Relaxed structures from a DFT study of N on O's site in amorphous In-Zn oxide (In:Zn = 2:1)

They can include metastable forms and reference structures, such as a clean host or a free molecule. Learned potentials proposed many of the starting structures, and made any amorphous part.

A periodic cell (In48NO95Zn24, charge -1), relaxed in HSE06:
168
Lattice="13.0828 0 0 0 13.0828 0 0 0 13.0828" pbc="T T T"
In 8.333 7.771 0.011
Zn 9.685 3.749 0.166
O 5.013 11.408 0.263
O 6.037 7.979 0.426
O 10.538 1.955 0.464
O 0.336 3.016 0.639
O 0.041 7.88 0.576
O 5.451 1.213 0.661
O 3.194 8.93 0.809
O 8.046 12.966 0.799
O 3.05 3.259 0.871
O 11.017 5.051 0.933
O 8.096 9.707 0.974
O 0.372 11.078 1.025
O 2.334 0.155 1.118
O 8.113 3.02 1.194
O 10.303 7.886 1.196
In 6.071 9.97 1.194
O 5.382 5.305 1.289
O 10.618 10.899 1.257
Zn 4.243 12.899 1.435
Zn 1.762 1.922 1.606
O 8.001 6.335 1.656
In 7.034 1.224 2.038
In 3.358 5.129 2.028
O 1.205 5.399 1.957
In 12.631 4.157 2.208
In 7.072 4.418 2.217
Zn 1.8 11.76 2.274
Zn 10.217 1.646 2.353
Zn 0.315 7.197 2.387
In 5.889 7.156 2.38
In 10.034 6.25 2.481
In 9.675 9.492 2.466
In 12.03 11.544 2.499
O 3.445 10.89 2.708
O 3.898 6.962 3.046
In 3.046 8.844 2.989
O 6.058 9.177 3.122
O 5.101 0.096 3.239
O 11.219 3.096 3.155
O 11.178 0.155 3.354
O 1.014 2.177 3.426
O 12.052 6.062 3.428
O 6.338 2.732 3.491
O 1.06 8.57 3.489
O 8.639 1.139 3.579
O 3.671 3.924 3.734
O 8.635 10.865 3.705
O 0.543 11.96 3.798
O 9.099 4.899 3.861
O 6.38 5.714 3.877
O 11.385 9.925 3.897
O 9.215 7.902 3.964
Zn 4.709 1.615 4.376
In 4.486 11.444 4.362
In 12.909 0.825 4.474
Zn 0.232 9.979 4.489
In 9.547 12.492 4.534
Zn 2.18 3.117 4.675
In 7.338 9.703 4.792
In 10.425 3.676 4.937
In 8.037 6.402 4.864
In 7.541 2.118 5.141
In 4.962 4.739 5.053
O 3.637 9.351 5.057
In 12.917 6.099 5.322
Zn 10.486 8.846 5.294
O 6.04 11.055 5.64
O 11.539 1.989 5.657
O 1.12 4.303 5.777
O 6.691 7.909 5.779
O 3.156 12.021 5.795
O 3.469 2.124 5.874
O 5.955 1.137 5.96
In 4.622 7.933 6.19
O 6.38 3.854 6.266
O 11.571 4.759 6.298
O 11.567 7.629 6.339
O 10.897 12.23 6.294
O 8.41 13.007 6.262
O 9.05 2.851 6.352
O 4.043 5.977 6.392
O 8.91 9.554 6.367
O 0.517 10.301 6.378
O 0.632 0.715 6.458
O 1.221 7.032 6.465
O 8.645 6.07 6.776
In 2.604 10.272 6.802
In 2.647 0.479 7.019
In 12.879 3.035 6.957
Zn 12.721 12.012 7.04
In 6.347 12.511 7.085
In 10.183 1.091 7.162
Zn 0.067 8.471 7.199
In 2.217 5.453 7.423
In 5.218 2.44 7.549
In 8.076 8.024 7.569
In 9.31 11.298 7.624
In 7.972 4.258 7.754
In 10.805 6.132 7.768
O 3.71 8.818 7.785
O 4.625 0.398 8.14
O 11.633 2.025 8.412
O 3.925 3.805 8.488
O 1.014 3.878 8.456
O 7.297 11.367 8.514
O 2.481 11.564 8.483
O 7.018 2.6 8.653
O 6.465 8.367 8.739
O 9.877 4.469 8.767
O 9.633 13.042 8.821
O 9.499 7.302 8.936
O 0.826 8.962 8.857
O 12.505 6.133 8.951
O 10.325 10.145 8.973
O 12.654 12.184 9.014
O 1.972 1.078 9.07
Zn 2.411 2.885 9.373
O 2.597 6.314 9.354
O 7.322 5.217 9.644
In 3.715 8.187 9.738
In 13.008 1.067 9.753
In 1.067 10.743 9.831
Zn 10.56 3.056 9.903
In 3.504 12.823 9.893
Zn 12.958 4.555 9.971
In 6.709 10.033 10.125
Zn 6.772 7.004 10.151
In 0.643 7.357 10.177
Zn 8.317 12.958 10.225
In 4.099 4.946 10.264
Zn 9.168 5.484 10.373
In 11.059 11.509 10.428
In 10.035 8.552 10.459
O 4.695 9.856 10.6
In 7.183 3.181 10.664
O 12.262 2.948 10.785
O 4.94 6.76 10.822
O 7.753 8.403 11.129
O 2.724 3.561 11.167
O 12.027 8.039 11.193
O 2.202 8.561 11.213
O 4.558 0.771 11.254
O 9.207 3.609 11.315
O 2.432 11.638 11.324
O 7.508 1.274 11.357
O 12.888 10.915 11.424
O 7.305 11.582 11.381
O 5.45 3.88 11.514
O 0.283 5.619 11.648
O 9.932 12.858 11.554
O 0.158 0.653 11.736
O 9.677 6.597 11.839
N 10.236 10.02 11.858
Zn 6.161 13.041 12.222
In 3.545 10.19 12.304
In 4.283 2.443 12.469
Zn 9.014 1.157 12.63
Zn 12.203 2.003 12.572
Zn 0.954 12.259 12.596
In 11.658 6.578 12.66
In 1.607 4.429 12.754
Zn 4.878 6.536 12.789
In 12.059 9.668 12.893
In 8.981 11.331 12.865
Zn 1.939 7.707 13.024
O 2.992 6.039 13.057
